Relaxed structures: Fddd RuAl2(111) on F-43m BN(110)

3 cells of RuAl2(111) on 7 of BN(110), with [1-10] along [1-1-2]; the film is strained by +1.2% and −4.8% in the plane and +1.0% along its normal. The learned potential PET-MAD placed the film on the substrate, for up to three pairs of terminations. DFT then relaxed up to 6 Å on each side of the interface, with the rest of the substrate held and the rest of the film rigid, and the same atoms of each slab alone.

The interface (72 Al, 77 B, 77 N and 36 Ru atoms), relaxed in r2SCAN+rVV10:
262
Lattice="2.5531 3.6106 0 -12.7653 7.2211 0 0 0 50.4" pbc="T T F"
N -3.83 2.765 7.32
N -1.277 2.765 7.32
N 1.276 2.765 7.32
N -8.936 6.375 7.32
N -6.383 6.375 7.32
N -3.83 6.375 7.32
N -8.936 9.986 7.32
B -5.107 3.421 7.539
B -2.554 3.421 7.539
B -0.001 3.421 7.539
B -10.213 7.031 7.539
B -7.66 7.031 7.539
B -5.107 7.031 7.539
B -10.213 10.642 7.539
B -1.277 1.801 8.543
B -8.936 5.412 8.543
B -6.383 5.412 8.543
B -3.83 5.412 8.543
B -1.277 5.412 8.543
B -11.489 9.022 8.543
B -8.936 9.022 8.543
N 0 0.923 8.56
N -7.66 4.534 8.56
N -5.106 4.534 8.56
N -2.553 4.534 8.56
N 0 4.534 8.56
N -10.213 8.144 8.56
N -7.66 8.144 8.56
N -3.83 2.706 9.868
N -1.277 2.706 9.868
N 1.276 2.706 9.868
B -5.106 3.607 9.884
B -2.553 3.607 9.884
B 0 3.607 9.884
N -8.936 6.317 9.868
N -6.383 6.317 9.868
N -3.83 6.317 9.868
B -10.212 7.217 9.884
B -7.659 7.217 9.884
B -5.106 7.217 9.884
N -8.936 9.928 9.868
B -10.212 10.828 9.884
N 0 0.903 11.136
B -1.276 1.805 11.136
B 1.277 1.805 11.136
N -7.659 4.513 11.136
N -5.106 4.513 11.136
N -2.553 4.513 11.136
N 0 4.513 11.136
B -8.936 5.416 11.136
B -6.383 5.416 11.136
B -3.83 5.416 11.136
B -1.277 5.416 11.136
N -10.212 8.124 11.136
N -7.659 8.124 11.136
B -8.936 9.026 11.136
B 0 0 12.413
N -3.83 2.708 12.413
N -1.276 2.708 12.413
N 1.276 2.708 12.413
B -5.106 3.611 12.413
B -2.553 3.611 12.413
B 0 3.611 12.413
N -8.936 6.319 12.413
N -6.383 6.319 12.413
N -3.83 6.319 12.413
B -10.212 7.221 12.413
B -7.659 7.221 12.413
B -5.106 7.221 12.413
N -8.936 9.929 12.413
N 0 0.903 13.689
B -1.276 1.805 13.689
B 1.277 1.805 13.689
N -7.659 4.513 13.689
N -5.106 4.513 13.689
N -2.553 4.513 13.689
N 0 4.513 13.689
B -8.936 5.416 13.689
B -6.383 5.416 13.689
B -3.83 5.416 13.689
B -1.277 5.416 13.689
N -10.212 8.124 13.689
N -7.659 8.124 13.689
B -8.936 9.026 13.689
B 0 0 14.966
N -3.83 2.708 14.966
N -1.276 2.708 14.966
N 1.276 2.708 14.966
B -5.106 3.611 14.966
B -2.553 3.611 14.966
B 0 3.611 14.966
N -8.936 6.319 14.966
N -6.383 6.319 14.966
N -3.83 6.319 14.966
B -10.212 7.221 14.966
B -7.659 7.221 14.966
B -5.106 7.221 14.966
N -8.936 9.929 14.966
N 0 0.903 16.242
B -1.276 1.805 16.242
B 1.276 1.805 16.242
N -7.659 4.513 16.242
N -5.106 4.513 16.242
N -2.553 4.513 16.242
N 0 4.513 16.242
B -8.936 5.416 16.242
B -6.383 5.416 16.242
B -3.83 5.416 16.242
B -1.277 5.416 16.242
N -10.212 8.124 16.242
N -7.659 8.124 16.242
B -8.936 9.026 16.242
N -3.835 2.694 17.515
N -1.276 2.703 17.532
N 1.281 2.71 17.514
B -5.112 3.591 17.502
B -2.561 3.603 17.537
B 0.003 3.599 17.509
N -8.93 6.334 17.498
N -6.388 6.308 17.492
N -3.84 6.31 17.525
B -12.757 7.224 17.538
B -10.205 7.221 17.498
B -7.651 7.226 17.508
B -5.12 7.21 17.512
N -8.928 9.937 17.512
N 0.019 0.911 18.841
B -1.263 1.789 18.843
N -7.693 4.511 18.775
N -5.125 4.509 18.813
N -2.579 4.514 18.828
N 0 4.511 18.834
B -8.922 5.44 18.776
B -6.417 5.387 18.763
B -3.853 5.407 18.836
B -1.298 5.393 18.792
N -10.187 8.153 18.804
N -7.631 8.165 18.791
B -11.479 9.026 18.79
B -8.902 9.037 18.802
B 0.008 3.448 19.915
B -5.165 3.469 19.9
B -10.152 7.097 19.898
N -3.891 2.709 20.029
N 1.3 2.733 20.041
N -6.442 6.27 19.965
N -8.875 6.4 20.013
B -7.622 7.214 19.998
B -5.213 7.16 20.04
N -8.856 9.93 20.046
N -1.277 2.726 20.094
B -2.592 3.576 20.14
N -3.894 6.382 20.094
B -12.701 7.187 20.165
Al -7.613 5.425 21.384
Al -1.628 5.213 21.563
Al -11.214 8.893 21.59
Al -8.303 9.439 21.943
Al -1.338 2.247 22.059
Al -4.55 5.963 22.05
Ru -6.689 7.509 22.459
Ru -3.327 3.859 22.637
Ru -0.012 0.213 22.7
Ru -0.422 4.524 23.527
Ru -6.351 4.611 23.494
Ru -9.801 8.123 23.488
Al -8.591 5.977 23.672
Al 0.735 2.348 23.829
Al -2.581 6.008 23.796
Al -11.465 6.618 24.642
Al -5.459 6.688 24.61
Al -2.113 3.026 24.665
Al -7.708 7.996 25.046
Al -0.906 0.767 25.099
Al -4.296 4.434 25.08
Al -7.316 5.206 25.921
Al -1.375 5.17 25.97
Al -10.732 8.769 25.967
Ru -9.457 6.58 26.242
Ru -0.099 2.974 26.278
Ru -3.491 6.606 26.267
Ru -3.09 3.689 27.214
Ru -12.451 7.3 27.214
Ru -6.494 7.3 27.214
Al -1.807 1.499 27.487
Al -5.211 5.109 27.487
Al -8.615 8.72 27.487
Al 1.143 2.238 28.414
Al -8.219 5.849 28.414
Al -2.262 5.849 28.414
Al -1.029 3.62 28.776
Al -10.39 7.231 28.776
Al -4.433 7.231 28.776
Al -0.628 0.748 29.704
Al -4.032 4.358 29.704
Al -7.436 7.969 29.704
Ru -2.753 2.166 29.973
Ru -6.157 5.776 29.973
Ru -9.561 9.387 29.973
Ru 0.207 2.884 30.926
Ru -9.154 6.495 30.926
Ru -3.197 6.495 30.926
Al -1.914 4.304 31.199
Al -11.275 7.915 31.199
Al -5.318 7.915 31.199
Al -1.518 1.433 32.126
Al -4.922 5.044 32.126
Al -8.326 8.654 32.126
Al -3.689 2.815 32.488
Al -7.094 6.425 32.488
Al -10.498 10.036 32.488
Al -0.735 3.553 33.416
Al -10.096 7.163 33.416
Al -4.139 7.163 33.416
Ru 0.544 1.361 33.686
Ru -2.86 4.971 33.686
Ru -6.264 8.582 33.686
Ru -2.453 2.079 34.638
Ru -5.858 5.69 34.638
Ru -9.262 9.3 34.638
Al -4.574 3.499 34.911
Al 1.383 3.499 34.911
Al -7.978 7.109 34.911
Al -1.625 4.238 35.838
Al -10.986 7.849 35.838
Al -5.029 7.849 35.838
Al -0.393 2.01 36.2
Al -9.754 5.62 36.2
Al -3.797 5.62 36.2
Al -3.395 2.748 37.128
Al -6.799 6.358 37.128
Al -10.203 9.969 37.128
Ru -5.52 4.166 37.398
Ru 0.437 4.166 37.398
Ru -8.924 7.777 37.398
Ru 0.838 1.283 38.32
Ru -8.524 4.894 38.32
Ru -2.567 4.894 38.32
Al -1.283 2.703 38.638
Al -10.644 6.314 38.638
Al -4.687 6.314 38.638
Al -4.303 3.455 39.545
Al 1.654 3.455 39.545
Al -7.707 7.066 39.545
Al -6.48 4.842 39.933
Al -0.523 4.842 39.933
Al -9.885 8.453 39.933
Al -0.052 1.928 40.828
Al -9.413 5.538 40.828
Al -3.456 5.538 40.828
Ru -2.226 3.364 41.031
Ru -11.587 6.975 41.031
Ru -5.63 6.975 41.031
Ru -5.301 4.079 42.025
Ru 0.656 4.079 42.025
Ru -8.705 7.69 42.025
Al -7.28 5.612 42.455
Al -1.323 5.612 42.455
Al -10.684 9.223 42.455
Al -0.956 2.542 43.118
Al -10.317 6.152 43.118
Al -4.36 6.152 43.118

The strained slab of Fddd RuAl2(111) alone (72 Al and 36 Ru atoms), relaxed in r2SCAN+rVV10:
108
Lattice="2.5531 3.6106 0 -12.7653 7.2211 0 0 0 35.84" pbc="T T F"
Al -7.66 5.523 7.072
Al -1.702 5.523 7.072
Al -11.064 9.134 7.072
Al -1.341 2.432 7.746
Al -4.745 6.042 7.746
Al -8.149 9.653 7.746
Ru 0.087 0.367 8.19
Ru -3.317 3.978 8.19
Ru -6.721 7.588 8.19
Ru -6.39 4.688 9.154
Ru -0.433 4.688 9.154
Ru -9.794 8.299 9.154
Al 0.783 2.508 9.386
Al -8.578 6.119 9.386
Al -2.621 6.118 9.386
Al -2.106 3.191 10.272
Al -11.468 6.801 10.272
Al -5.51 6.801 10.272
Al -0.906 0.951 10.675
Al -4.31 4.562 10.675
Al -7.714 8.172 10.675
Al -7.324 5.321 11.577
Al -1.367 5.321 11.577
Al -10.729 8.931 11.577
Ru -0.092 3.127 11.893
Ru -9.453 6.737 11.893
Ru -3.496 6.737 11.893
Ru -3.088 3.836 12.828
Ru -12.449 7.447 12.828
Ru -6.492 7.447 12.828
Al -1.805 1.646 13.101
Al -5.209 5.256 13.101
Al -8.613 8.867 13.101
Al 1.144 2.385 14.028
Al -8.217 5.996 14.028
Al -2.26 5.996 14.028
Al -1.027 3.767 14.39
Al -10.389 7.378 14.39
Al -4.431 7.378 14.39
Al -0.626 0.894 15.318
Al -4.03 4.505 15.318
Al -7.434 8.116 15.318
Ru -2.751 2.313 15.588
Ru -6.155 5.923 15.588
Ru -9.559 9.534 15.588
Ru 0.209 3.031 16.54
Ru -9.152 6.642 16.54
Ru -3.195 6.642 16.54
Al -1.912 4.451 16.813
Al -11.273 8.062 16.813
Al -5.316 8.062 16.813
Al -1.516 1.58 17.74
Al -4.92 5.191 17.74
Al -8.324 8.801 17.74
Al -3.687 2.962 18.102
Al -7.092 6.572 18.102
Al -10.496 10.183 18.102
Al -0.733 3.7 19.03
Al -10.094 7.31 19.03
Al -4.137 7.31 19.03
Ru 0.546 1.508 19.3
Ru -8.815 5.118 19.3
Ru -2.858 5.118 19.3
Ru -2.451 2.226 20.252
Ru -5.856 5.836 20.252
Ru -9.26 9.447 20.252
Al -4.572 3.646 20.525
Al 1.385 3.646 20.525
Al -7.976 7.256 20.525
Al -7.58 4.385 21.452
Al -1.623 4.385 21.452
Al -10.984 7.996 21.452
Al -0.391 2.156 21.814
Al -9.752 5.767 21.814
Al -3.795 5.767 21.814
Al -3.393 2.894 22.742
Al -6.797 6.505 22.742
Al -10.201 10.116 22.742
Ru -5.518 4.313 23.012
Ru 0.439 4.313 23.012
Ru -8.922 7.923 23.012
Ru 0.839 1.43 23.934
Ru -8.522 5.041 23.934
Ru -2.565 5.041 23.934
Al -1.281 2.85 24.253
Al -10.642 6.461 24.253
Al -4.685 6.461 24.253
Al -4.301 3.602 25.159
Al 1.656 3.602 25.159
Al -7.705 7.213 25.159
Al -6.478 4.989 25.547
Al -0.521 4.989 25.547
Al -9.883 8.6 25.547
Al -0.05 2.075 26.442
Al -9.411 5.685 26.442
Al -3.454 5.685 26.442
Ru -2.224 3.511 26.645
Ru -11.585 7.122 26.645
Ru -5.628 7.122 26.645
Ru -5.299 4.226 27.639
Ru 0.658 4.226 27.639
Ru -8.703 7.837 27.639
Al -7.278 5.759 28.069
Al -1.321 5.759 28.069
Al -10.682 9.37 28.069
Al -0.954 2.689 28.732
Al -10.315 6.299 28.732
Al -4.358 6.299 28.732
